Relaxed structures from a DFT study of interstitial H in amorphous InGaZnO4 of low density (4.75 g/cm³)

They can include metastable forms and reference structures, such as a clean host or a free molecule. Learned potentials proposed many of the starting structures, and made any amorphous part.

A periodic cell (Ga24HIn24O96Zn24, charge +1), relaxed in HSE06:
169
Lattice="13.7357 0 0 0 13.7357 0 0 0 13.7357" pbc="T T T"
Ga 3.155 6 0.01
Ga 9.732 1.853 0.07
O 13.085 3.18 0.075
O 4.68 4.891 0.088
Ga 9.353 5.064 0.146
O 3.593 7.708 0.059
O 9.175 9.608 0.109
Ga 13.007 11.639 0.051
O 7.903 1.271 0.2
O 6.614 7.446 0.234
O 9.09 12.463 0.284
Ga 6.29 5.675 0.483
Zn 2.787 9.392 0.565
O 10.186 3.513 0.776
O 6.393 11.917 0.827
O 11.935 12.886 0.83
In 4.409 2.038 0.949
Zn 8.316 8.067 0.947
Zn 5.215 8.446 0.88
In 1.348 3.18 1.05
O 1.892 5.296 1.12
O 0.81 11.711 1.117
H 1.005 12.653 1.255
O 9.2 6.399 1.383
O 1.035 9.085 1.378
O 4.156 0.007 1.516
Ga 11.976 3.765 1.473
In 8.31 10.954 1.495
O 0.61 0.941 1.599
In 0.112 6.174 1.699
O 11.76 5.575 1.767
O 9.893 1.018 1.937
O 4.239 9.607 1.963
Zn 7.904 0.878 2.172
Ga 10.703 13.162 2.206
O 6.413 5.465 2.333
O 2.8 2.513 2.438
O 0.082 4.054 2.46
O 7.743 9.245 2.481
Zn 5.562 12.347 2.607
Zn 2.597 0.502 2.691
O 5.353 2.731 2.779
O 8.136 2.731 2.848
Ga 10.321 6.086 2.811
O 9.775 11.707 2.839
In 0.907 10.541 2.933
O 11.617 2.813 3.033
Ga 6.783 3.853 3.094
Zn 13.707 0.142 3.324
Zn 3.731 3.892 3.326
O 6.735 13.694 3.284
Ga 9.841 2.754 3.479
O 13.709 7.054 3.486
O 1.576 12.709 3.542
O 12.736 10.176 3.607
O 11.932 13.134 3.635
O 10.489 7.611 3.788
Zn 12.321 8.337 3.837
Ga 4.093 9.657 3.77
O 9.708 4.708 3.938
In 5.874 6.586 4.036
Zn 8.681 8.638 4.006
O 4.653 11.424 4.048
Zn 5.567 1.124 4.152
In 13.247 3.258 4.231
O 4.128 5.398 4.248
O 2.299 10.022 4.398
In 11.083 11.14 4.351
O 7.781 6.997 4.65
O 4.615 8.118 4.617
O 3.678 0.613 4.726
O 9.969 1.631 4.944
O 6.793 4.521 4.874
O 13.527 1.356 4.953
In 3.038 12.311 5.032
Zn 11.53 0.482 5.184
Ga 8.539 5.359 5.253
Ga 0.045 6.544 5.265
O 9.777 9.699 5.346
Zn 3.393 6.672 5.475
O 13.535 4.724 5.569
O 1.615 7.274 5.828
O 12.498 7.747 5.809
O 5.613 1.935 5.95
In 10.529 7.873 6.189
O 11.1 12.02 6.187
Zn 1.86 9.658 6.324
Ga 3.76 1.54 6.377
Ga 6.609 3.405 6.389
O 8.452 3.683 6.621
O 9.495 6.172 6.615
Zn 0.343 0.893 6.794
O 2.599 11.444 6.8
In 9.779 2.123 6.909
O 2.38 0.566 7.24
O 11.496 0.819 7.154
Zn 10.022 10.663 7.17
Zn 13.191 4.109 7.401
O 3.621 6.262 7.407
O 3.379 2.955 7.451
O 11.224 3.593 7.616
O 13.621 12.863 7.569
Ga 11.806 12.806 7.771
In 1.752 6.983 7.935
O 6.098 4.13 7.955
O 10.153 8.924 7.989
O 1.346 9.012 7.994
O 0.065 2.367 8.154
In 9.784 4.976 8.235
O 0.042 5.754 8.187
In 1.765 12.469 8.397
In 4.122 4.648 8.512
O 10.465 11.84 8.692
O 9.588 1.64 8.939
In 2.08 2.174 8.947
In 11.792 1.98 9.059
O 10.986 6.215 9.428
O 2.332 4.224 9.601
Ga 6.811 3.823 9.65
Ga 12.829 6.195 9.667
In 10.874 8.313 9.736
O 8.528 4.458 9.772
O 1.573 0.308 9.9
O 12.913 8.049 9.945
O 11.879 13.698 9.875
O 1.928 7.194 10.033
O 1.604 11.143 9.996
In 0.995 9.11 10.061
O 6.852 2.017 10.232
Ga 10.368 12.606 10.323
O 5.269 4.517 10.381
Ga 8.63 1.487 10.473
O 11.651 3.28 10.596
Zn 13.586 0.02 10.735
O 3.561 1.966 10.746
Ga 1.651 5.535 10.723
Zn 9.993 4.115 11.131
O 13.586 5.291 11.11
O 8.897 13.478 11.1
Zn 5.317 1.129 11.156
O 10.778 11.468 11.75
Zn 13.068 3.5 11.827
O 10.729 8.383 11.754
Ga 2.261 1.223 11.899
O 0.412 1.669 11.886
In 4.11 3.764 11.934
O 9.012 2.566 11.969
In 1.842 11.568 11.994
O 5.744 13.21 12.026
O 2.652 5.197 12.172
O 0.867 9.631 12.155
O 10.366 5.472 12.442
O 13.677 12.686 12.434
O 2.796 13.354 12.527
Zn 11.63 6.824 12.628
Ga 10.569 9.895 12.75
O 11.146 1.059 12.934
O 5.425 2.331 12.878
Zn 7.26 2.851 12.881
Zn 10.599 12.965 12.986
In 7.517 13.144 12.967
O 3.396 10.784 13.126
O 2.732 2.462 13.354
O 7.606 4.628 13.498
In 4.467 12.452 13.538
In 13.107 0.94 13.64
O 13.188 7.157 13.647
Ga 0.017 8.869 13.579
O 12.229 10.01 13.716

A periodic cell (Ga24HIn24O96Zn24, charge -1), relaxed in r2SCAN:
169
Lattice="13.7357 0 0 0 13.7357 0 0 0 13.7357" pbc="T T T"
Ga 9.764 1.902 0.03
O 2.928 2.496 0.034
O 12.246 10.116 0.019
O 13.072 3.218 0.092
O 7.978 1.258 0.184
Ga 9.366 5.104 0.188
O 9.211 9.636 0.167
Ga 13.13 11.724 0.213
O 6.614 7.466 0.325
O 9.152 12.489 0.265
Zn 2.719 9.384 0.445
Ga 6.334 5.669 0.527
O 10.174 3.539 0.837
Zn 5.141 8.425 0.82
O 6.442 11.939 0.768
O 11.999 12.97 0.921
Zn 8.301 8.135 1.014
O 1.055 11.612 0.962
In 4.664 1.902 1.079
O 2.029 5.467 1.236
H 6.252 2.731 1.267
In 1.494 3.32 1.278
O 9.079 6.418 1.437
O 1.014 8.896 1.352
Zn 2.111 13.313 1.442
O 4.092 13.577 1.424
Ga 12.015 3.889 1.512
In 8.366 11.042 1.533
O 0.692 0.987 1.591
O 11.672 5.732 1.615
In 0.179 6.38 1.64
O 4.135 9.568 1.888
O 9.921 1.112 1.987
Zn 7.902 0.945 2.168
O 13.716 4.351 2.309
Ga 10.789 13.288 2.315
O 6.276 5.339 2.351
O 7.753 9.345 2.522
Zn 5.491 12.378 2.536
Ga 10.313 6.136 2.791
In 0.937 10.502 2.832
O 9.812 11.835 2.902
O 8.078 2.724 2.988
O 11.768 2.863 3.073
Ga 6.549 3.68 3.112
O 6.628 0.035 3.182
O 4.955 2.701 3.268
Zn 0.171 0.187 3.39
Ga 9.911 2.777 3.39
O 1.982 2.92 3.35
O 1.561 12.562 3.411
O 13.707 7.122 3.499
O 12.722 10.198 3.483
Ga 4.082 9.635 3.709
O 12.036 13.211 3.714
O 10.488 7.651 3.792
Zn 12.312 8.386 3.841
Zn 3.467 3.879 3.861
O 9.761 4.72 3.893
In 5.869 6.528 4.047
Zn 8.681 8.677 4.023
O 4.658 11.392 3.965
In 0.003 3.283 4.087
Zn 5.538 1.05 4.328
O 2.298 9.955 4.353
In 11.149 11.199 4.377
O 4.147 5.443 4.511
O 7.803 6.993 4.57
O 4.668 8.154 4.606
O 10.008 1.659 4.887
O 6.801 4.502 4.88
In 3.005 12.276 4.928
O 13.643 1.377 5.013
O 3.829 0.44 5.078
Zn 11.718 0.793 5.108
Ga 8.542 5.334 5.171
Ga 0.065 6.576 5.259
O 9.773 9.727 5.352
O 13.655 4.747 5.53
Zn 3.43 6.838 5.571
O 12.508 7.78 5.821
O 1.609 7.388 5.858
O 5.74 1.873 6.155
In 10.518 7.867 6.164
Zn 1.804 9.606 6.282
O 11.373 11.753 6.307
Ga 6.619 3.444 6.432
Ga 3.869 1.472 6.581
O 9.475 6.161 6.563
O 8.473 3.696 6.662
O 2.47 11.432 6.722
Zn 0.411 0.911 6.845
In 9.775 2.102 6.863
O 11.482 0.801 7.11
Zn 10.115 10.6 7.223
Zn 13.177 4.109 7.308
O 2.411 0.587 7.492
O 3.424 2.969 7.508
O 3.603 6.369 7.493
O 11.238 3.597 7.587
O 13.639 12.965 7.719
Ga 11.816 12.817 7.769
O 6.116 4.293 7.952
In 1.687 6.989 7.977
O 10.096 8.867 8.016
O 1.334 9.043 8.026
O 0.065 2.396 8.173
In 9.736 4.95 8.194
O 13.708 5.759 8.152
In 1.785 12.43 8.425
In 4.109 4.704 8.535
O 10.409 11.902 8.686
O 9.603 1.682 8.924
In 2.064 2.214 9.009
In 11.79 2.019 9.051
O 10.929 6.183 9.447
Ga 6.774 3.855 9.65
O 2.273 4.278 9.573
Ga 12.777 6.161 9.659
O 8.497 4.488 9.785
In 10.846 8.291 9.775
O 11.834 0.008 9.901
O 12.895 8.026 9.929
O 1.635 11.149 10.045
O 1.562 0.279 10.069
O 6.842 2.01 10.073
O 1.913 7.185 10.09
In 0.983 9.111 10.084
Ga 10.329 12.65 10.332
Ga 8.611 1.545 10.44
O 5.21 4.478 10.403
O 11.637 3.303 10.622
Zn 13.508 0.044 10.776
O 3.506 1.965 10.804
Ga 1.617 5.523 10.776
Zn 5.368 1.149 11.087
Zn 9.968 4.155 11.116
O 13.537 5.302 11.118
O 8.844 13.523 11.06
O 10.742 11.495 11.741
Ga 2.201 1.078 11.79
O 10.753 8.413 11.804
O 0.445 1.736 11.929
Zn 13.037 3.538 11.887
O 5.791 13.171 11.903
O 8.987 2.602 11.955
In 4.108 3.715 12.047
In 1.766 11.581 12.075
O 0.862 9.63 12.15
O 2.515 5.053 12.261
O 10.332 5.497 12.44
O 13.61 12.726 12.453
Zn 11.626 6.794 12.642
O 5.466 2.236 12.723
Ga 10.592 9.944 12.788
O 2.694 13.372 12.772
O 11.165 1.068 12.922
In 7.583 13.164 12.9
Zn 7.235 2.869 12.979
O 3.45 10.732 12.988
Zn 10.723 12.95 13.039
In 4.576 12.363 13.412
O 7.637 4.669 13.458
O 13.217 7.179 13.528
O 3.584 7.769 13.557
Ga 13.694 8.917 13.554
In 13.125 1.052 13.691
O 4.74 5.018 13.668
Ga 3.18 6.045 13.695

A periodic cell (Ga24HIn24O96Zn24, charge -1), relaxed in HSE06:
169
Lattice="13.7357 0 0 0 13.7357 0 0 0 13.7357" pbc="T T T"
Ga 9.776 1.89 0.038
O 2.953 2.54 0.113
O 13.069 3.215 0.097
O 9.222 9.633 0.14
O 7.999 1.236 0.164
Ga 9.347 5.086 0.199
Ga 13.156 11.728 0.213
O 9.155 12.466 0.229
O 6.616 7.442 0.322
Ga 6.324 5.654 0.547
Zn 2.714 9.38 0.465
O 10.179 3.532 0.826
Zn 5.124 8.41 0.751
O 6.449 11.937 0.753
O 12.013 12.968 0.911
Zn 8.3 8.133 0.991
O 1.049 11.622 1.015
In 4.655 1.866 1.071
O 1.981 5.493 1.193
H 6.27 2.507 1.3
In 1.519 3.35 1.32
O 0.997 8.926 1.347
O 9.089 6.417 1.431
O 4.074 13.55 1.399
Ga 12.009 3.877 1.513
In 8.384 11.033 1.505
Zn 2.106 13.292 1.524
O 0.692 0.976 1.614
O 11.668 5.713 1.641
In 0.137 6.368 1.636
O 4.139 9.514 1.891
O 9.918 1.102 1.984
Zn 7.885 0.961 2.159
O 13.711 4.337 2.309
Ga 10.794 13.285 2.298
O 6.269 5.331 2.374
O 7.781 9.352 2.5
Zn 5.509 12.376 2.527
Ga 10.303 6.134 2.797
In 0.921 10.498 2.855
O 9.826 11.822 2.87
O 8.081 2.746 2.966
O 11.749 2.879 3.084
O 6.648 0.016 3.2
Ga 6.563 3.697 3.175
O 4.991 2.709 3.309
Zn 0.16 0.181 3.413
Ga 9.9 2.792 3.408
O 1.977 2.966 3.384
O 13.697 7.118 3.489
O 12.719 10.198 3.518
O 1.559 12.558 3.461
Ga 4.076 9.623 3.702
O 12.02 13.214 3.709
O 10.475 7.647 3.795
Zn 12.3 8.377 3.846
Zn 3.504 3.865 3.896
O 9.742 4.734 3.91
O 4.647 11.381 3.946
Zn 8.668 8.68 4.022
In 13.73 3.294 4.093
In 5.865 6.536 4.059
O 2.295 9.946 4.349
Zn 5.573 1.043 4.354
In 11.135 11.203 4.365
O 4.166 5.449 4.531
O 7.783 7.001 4.59
O 4.676 8.159 4.615
O 9.989 1.684 4.907
O 6.819 4.504 4.919
In 3.031 12.272 4.936
O 13.622 1.394 5.01
O 3.867 0.42 5.107
Zn 11.694 0.802 5.096
Ga 8.541 5.359 5.195
Ga 0.062 6.576 5.25
O 9.771 9.725 5.349
O 13.628 4.751 5.524
Zn 3.444 6.839 5.593
O 12.493 7.763 5.815
O 1.609 7.359 5.861
O 5.768 1.865 6.189
In 10.516 7.881 6.168
Zn 1.816 9.622 6.29
O 11.305 11.797 6.277
Ga 6.636 3.44 6.464
Ga 3.894 1.459 6.599
O 9.475 6.181 6.582
O 8.482 3.705 6.695
O 2.487 11.447 6.725
Zn 0.384 0.919 6.848
In 9.785 2.123 6.878
O 11.49 0.823 7.11
Zn 10.072 10.623 7.21
Zn 13.166 4.129 7.312
O 2.412 0.597 7.489
O 3.449 2.966 7.505
O 3.607 6.371 7.517
O 11.229 3.613 7.611
Ga 11.802 12.827 7.741
O 13.627 12.943 7.679
O 6.118 4.3 7.967
In 1.693 6.988 7.973
O 10.11 8.887 8.009
O 1.344 9.033 8.022
O 0.059 2.407 8.17
In 9.738 4.97 8.206
O 13.719 5.769 8.159
In 1.767 12.44 8.407
In 4.118 4.704 8.539
O 10.409 11.918 8.673
O 9.607 1.68 8.92
In 2.061 2.232 8.974
In 11.786 2.029 9.057
O 10.947 6.2 9.439
O 2.278 4.28 9.544
Ga 6.779 3.87 9.661
Ga 12.794 6.179 9.664
O 8.502 4.502 9.786
In 10.859 8.298 9.753
O 11.83 0.023 9.894
O 12.898 8.044 9.922
O 1.515 0.294 10.014
O 1.648 11.147 10.02
O 6.847 2.022 10.069
O 1.903 7.184 10.079
In 0.992 9.109 10.072
Ga 10.327 12.663 10.314
Ga 8.61 1.545 10.43
O 5.208 4.477 10.408
O 11.639 3.296 10.629
Zn 13.483 0.027 10.804
O 3.488 1.971 10.788
Ga 1.629 5.516 10.754
O 8.841 13.524 11.041
Zn 5.362 1.151 11.075
Zn 9.97 4.152 11.13
O 13.557 5.293 11.101
Ga 2.184 1.025 11.699
O 10.753 11.515 11.72
O 10.736 8.445 11.768
O 0.452 1.705 11.949
O 8.991 2.592 11.946
Zn 13.042 3.537 11.89
O 5.808 13.173 11.899
In 1.796 11.555 12.046
In 4.113 3.712 12.054
O 0.87 9.621 12.137
O 2.537 5.05 12.231
O 13.66 12.692 12.448
O 10.299 5.507 12.454
O 5.458 2.245 12.704
Zn 11.557 6.843 12.659
O 2.75 13.347 12.658
Ga 10.596 9.969 12.764
O 11.189 1.071 12.943
In 7.593 13.154 12.884
Zn 7.24 2.841 12.965
O 3.453 10.732 13.005
Zn 10.738 12.954 13.037
In 4.583 12.361 13.387
O 7.62 4.63 13.507
O 3.558 7.769 13.521
Ga 13.692 8.924 13.545
O 13.156 7.205 13.556
In 13.147 1.067 13.714
O 4.728 5.03 13.678
Ga 3.164 6.046 13.673
O 12.253 10.135 13.725

A periodic cell (Ga24HIn24O96Zn24, charge -1), relaxed in r2SCAN:
169
Lattice="13.7357 0 0 0 13.7357 0 0 0 13.7357" pbc="T T T"
Ga 9.731 1.928 0.001
H 3.305 2.039 0.024
O 12.225 10.088 0.006
O 13.098 3.204 0.088
O 9.201 9.65 0.147
O 7.921 1.326 0.189
Ga 9.369 5.107 0.203
Ga 13.09 11.703 0.184
O 9.131 12.556 0.292
O 6.61 7.481 0.358
Zn 2.734 9.436 0.477
Ga 6.328 5.684 0.551
O 10.183 3.537 0.838
O 6.447 11.89 0.753
Zn 5.167 8.473 0.887
O 11.974 12.961 0.897
Zn 8.31 8.143 1.008
O 0.984 11.569 0.982
O 1.989 5.402 1.147
In 1.456 3.286 1.246
O 1.023 8.878 1.345
O 9.102 6.438 1.436
Ga 12.022 3.869 1.51
In 8.358 11.043 1.505
O 3.926 13.087 1.545
Zn 2.017 13.207 1.5
O 0.688 0.973 1.563
In 4.891 1.412 1.553
O 11.679 5.714 1.611
In 0.172 6.364 1.615
O 4.183 9.675 1.925
O 9.902 1.105 1.992
Zn 7.939 0.925 2.157
O 13.715 4.339 2.32
Ga 10.77 13.273 2.287
O 6.342 5.362 2.383
O 7.753 9.351 2.518
Zn 5.431 12.133 2.508
Ga 10.328 6.136 2.789
In 0.907 10.47 2.847
O 6.364 0.162 2.901
O 8.087 2.727 2.938
O 9.774 11.845 2.91
O 11.771 2.849 3.075
Ga 6.667 3.78 3.245
O 2.042 2.909 3.278
Zn 0.138 0.177 3.381
O 5.16 2.736 3.388
Ga 9.921 2.774 3.381
O 13.703 7.114 3.472
O 12.687 10.19 3.474
O 1.493 12.528 3.478
O 12.01 13.214 3.696
Zn 3.551 3.861 3.76
O 10.489 7.646 3.798
Zn 12.31 8.375 3.83
Ga 4.079 9.636 3.757
O 9.746 4.724 3.89
Zn 8.696 8.701 4.014
In 0.049 3.272 4.08
In 5.892 6.574 4.061
O 4.729 11.347 4.116
Zn 5.659 1.033 4.444
O 4.176 5.442 4.444
O 2.29 9.947 4.353
In 11.137 11.211 4.376
O 7.822 7.033 4.597
O 4.66 8.146 4.622
O 9.978 1.651 4.879
In 3.02 12.296 4.92
O 13.645 1.379 4.993
O 6.856 4.561 4.968
O 3.891 0.453 5.065
Zn 11.707 0.802 5.086
Ga 8.585 5.393 5.199
Ga 0.069 6.564 5.232
O 9.776 9.738 5.35
O 13.675 4.735 5.516
Zn 3.417 6.793 5.532
O 1.612 7.367 5.822
O 12.522 7.773 5.803
O 5.829 1.828 6.228
In 10.54 7.891 6.167
Zn 1.804 9.64 6.275
O 11.358 11.772 6.304
Ga 6.675 3.429 6.473
Ga 3.891 1.476 6.576
O 9.52 6.175 6.586
O 8.516 3.689 6.703
O 2.493 11.455 6.718
Zn 0.398 0.914 6.834
In 9.802 2.093 6.87
O 11.505 0.811 7.09
Zn 10.097 10.618 7.218
Zn 13.194 4.115 7.301
O 2.417 0.611 7.451
O 3.459 2.997 7.456
O 3.607 6.394 7.457
O 11.264 3.593 7.584
O 13.638 12.961 7.693
Ga 11.811 12.827 7.774
O 6.139 4.321 7.94
In 1.682 7.006 7.938
O 10.103 8.882 8.009
O 1.29 9.054 7.985
O 13.704 5.773 8.138
O 0.081 2.404 8.16
In 9.768 4.939 8.203
In 1.79 12.454 8.406
In 4.13 4.738 8.495
O 10.37 11.919 8.67
O 9.628 1.675 8.931
In 2.093 2.236 8.968
In 11.813 2.026 9.058
O 2.292 4.311 9.522
O 10.941 6.178 9.46
Ga 6.793 3.885 9.638
Ga 12.79 6.163 9.658
O 8.512 4.513 9.788
In 10.84 8.285 9.765
O 12.886 8.028 9.932
O 11.828 13.722 9.857
O 1.557 0.282 10.019
O 6.849 2.038 10.048
O 1.906 7.22 10.043
O 1.612 11.157 10.011
In 0.963 9.13 10.054
Ga 10.303 12.658 10.318
Ga 8.607 1.557 10.429
O 5.248 4.585 10.353
O 11.632 3.326 10.611
Zn 13.506 0.02 10.73
O 3.509 1.991 10.712
Ga 1.639 5.554 10.729
Zn 5.35 1.187 11.098
Zn 9.975 4.177 11.115
O 13.571 5.292 11.101
O 8.838 13.543 11.074
Ga 2.171 1.137 11.732
O 10.717 11.503 11.733
O 0.341 1.704 11.822
O 10.72 8.408 11.789
O 8.985 2.621 11.946
Zn 13.054 3.525 11.859
O 5.773 13.2 11.908
In 4.163 3.8 11.963
In 1.752 11.602 12.036
O 0.822 9.656 12.121
O 2.617 5.171 12.179
O 13.591 12.723 12.443
O 10.322 5.506 12.45
Zn 11.609 6.812 12.64
O 5.452 2.346 12.672
O 2.689 13.404 12.694
Ga 10.585 9.942 12.766
O 11.138 1.082 12.921
Zn 7.208 2.913 12.888
O 3.416 10.714 12.936
In 7.545 13.2 12.923
Zn 10.685 12.966 13.018
O 2.567 2.505 13.307
In 4.528 12.355 13.376
O 7.635 4.66 13.52
O 13.21 7.181 13.514
Ga 13.708 8.917 13.54
In 13.119 1.028 13.641
O 4.741 5.029 13.698
Ga 3.197 6.065 13.696
O 3.597 7.791 13.685

A periodic cell (Ga24HIn24O96Zn24, charge -1), relaxed in HSE06:
169
Lattice="13.7357 0 0 0 13.7357 0 0 0 13.7357" pbc="T T T"
Ga 9.733 1.918 0.01
H 3.319 2.074 0.021
O 13.093 3.194 0.098
O 9.205 9.652 0.119
O 7.929 1.311 0.188
Ga 9.355 5.098 0.208
Ga 13.105 11.702 0.183
O 9.126 12.543 0.266
O 6.601 7.463 0.361
Zn 2.72 9.438 0.48
Ga 6.313 5.673 0.568
O 6.458 11.888 0.745
O 10.181 3.534 0.826
Zn 5.136 8.459 0.827
O 11.978 12.953 0.886
Zn 8.301 8.146 0.989
O 0.967 11.57 1.028
O 1.937 5.41 1.093
In 1.452 3.297 1.242
O 1.005 8.901 1.343
O 9.111 6.444 1.426
Ga 12.011 3.857 1.514
In 8.375 11.038 1.48
O 3.929 13.067 1.531
Zn 2.02 13.19 1.532
O 0.682 0.956 1.571
In 4.881 1.412 1.582
O 11.672 5.697 1.63
In 0.135 6.35 1.61
O 4.167 9.629 1.924
O 9.905 1.093 1.991
Zn 7.939 0.931 2.163
O 13.708 4.325 2.316
Ga 10.78 13.27 2.279
O 6.329 5.354 2.402
O 7.782 9.363 2.5
Zn 5.44 12.142 2.506
Ga 10.317 6.137 2.79
O 6.384 0.148 2.931
O 8.096 2.736 2.935
In 0.895 10.466 2.868
O 9.791 11.835 2.888
O 11.754 2.861 3.085
O 2.038 2.942 3.264
Ga 6.676 3.779 3.267
Zn 0.143 0.165 3.397
O 5.184 2.727 3.444
Ga 9.915 2.787 3.406
O 13.69 7.098 3.464
O 12.69 10.184 3.515
O 1.505 12.521 3.511
Ga 4.067 9.622 3.748
O 12.007 13.214 3.692
Zn 3.576 3.841 3.774
O 10.473 7.643 3.8
Zn 12.301 8.361 3.84
O 9.731 4.739 3.9
Zn 8.68 8.703 4.017
In 0.053 3.275 4.074
In 5.881 6.564 4.074
O 4.718 11.33 4.104
O 2.283 9.938 4.358
In 11.128 11.212 4.368
Zn 5.682 1.015 4.477
O 4.183 5.436 4.46
O 7.796 7.038 4.61
O 4.659 8.14 4.615
O 9.973 1.668 4.901
In 3.041 12.29 4.93
O 13.643 1.392 4.989
O 6.877 4.55 4.986
O 3.918 0.429 5.106
Zn 11.7 0.809 5.076
Ga 8.579 5.414 5.207
Ga 0.061 6.548 5.224
O 9.775 9.736 5.349
O 13.66 4.722 5.509
Zn 3.419 6.791 5.542
O 1.603 7.326 5.825
O 12.5 7.738 5.799
In 10.532 7.899 6.17
O 5.855 1.811 6.265
Zn 1.814 9.673 6.294
O 11.315 11.802 6.281
Ga 6.694 3.418 6.489
Ga 3.918 1.458 6.607
O 9.511 6.189 6.596
O 8.527 3.682 6.73
O 2.507 11.479 6.729
Zn 0.384 0.925 6.844
In 9.817 2.103 6.886
O 11.52 0.826 7.09
Zn 10.069 10.637 7.212
Zn 13.196 4.122 7.307
O 2.425 0.617 7.468
O 3.483 2.984 7.468
O 3.611 6.397 7.471
O 11.262 3.601 7.607
O 13.635 12.947 7.671
Ga 11.808 12.835 7.75
O 6.143 4.324 7.936
In 1.689 7.008 7.932
O 10.117 8.897 8.004
O 1.3 9.045 7.985
O 13.721 5.776 8.144
O 0.083 2.408 8.172
In 9.774 4.952 8.204
In 1.782 12.471 8.409
In 4.14 4.737 8.484
O 10.379 11.938 8.659
O 9.638 1.662 8.93
In 2.1 2.239 8.964
In 11.813 2.031 9.068
O 10.96 6.192 9.441
O 2.306 4.309 9.498
Ga 6.803 3.893 9.628
Ga 12.808 6.177 9.657
In 10.854 8.286 9.743
O 8.523 4.516 9.779
O 11.834 0.002 9.86
O 12.892 8.041 9.926
O 1.544 0.294 10.011
O 6.858 2.045 10.024
O 1.897 7.219 10.031
In 0.973 9.127 10.05
O 1.623 11.153 9.996
O 5.257 4.594 10.336
Ga 10.306 12.676 10.304
Ga 8.605 1.556 10.42
O 11.631 3.316 10.621
O 3.494 1.999 10.711
Ga 1.65 5.545 10.702
Zn 13.504 0.017 10.753
Zn 5.351 1.192 11.079
Zn 9.973 4.169 11.128
O 13.59 5.281 11.08
O 8.836 13.543 11.061
Ga 2.172 1.136 11.731
O 10.722 11.52 11.713
O 0.346 1.69 11.849
O 10.705 8.434 11.754
O 8.981 2.608 11.944
Zn 13.058 3.523 11.863
In 4.182 3.816 11.944
O 5.78 13.206 11.915
In 1.773 11.593 12.01
O 2.64 5.169 12.143
O 0.832 9.652 12.116
O 13.624 12.705 12.447
O 10.297 5.514 12.458
O 5.459 2.372 12.622
O 2.712 13.389 12.647
Zn 11.553 6.854 12.65
Ga 10.583 9.962 12.739
O 11.149 1.082 12.942
Zn 7.215 2.901 12.903
O 3.418 10.724 12.941
In 7.544 13.196 12.919
Zn 10.689 12.967 13.016
O 2.559 2.505 13.323
In 4.53 12.361 13.369
O 13.159 7.202 13.538
Ga 13.703 8.921 13.535
O 7.621 4.647 13.551
O 3.562 7.79 13.644
In 13.124 1.028 13.656
O 4.724 5.041 13.703
Ga 3.175 6.064 13.671
O 12.226 10.101 13.711
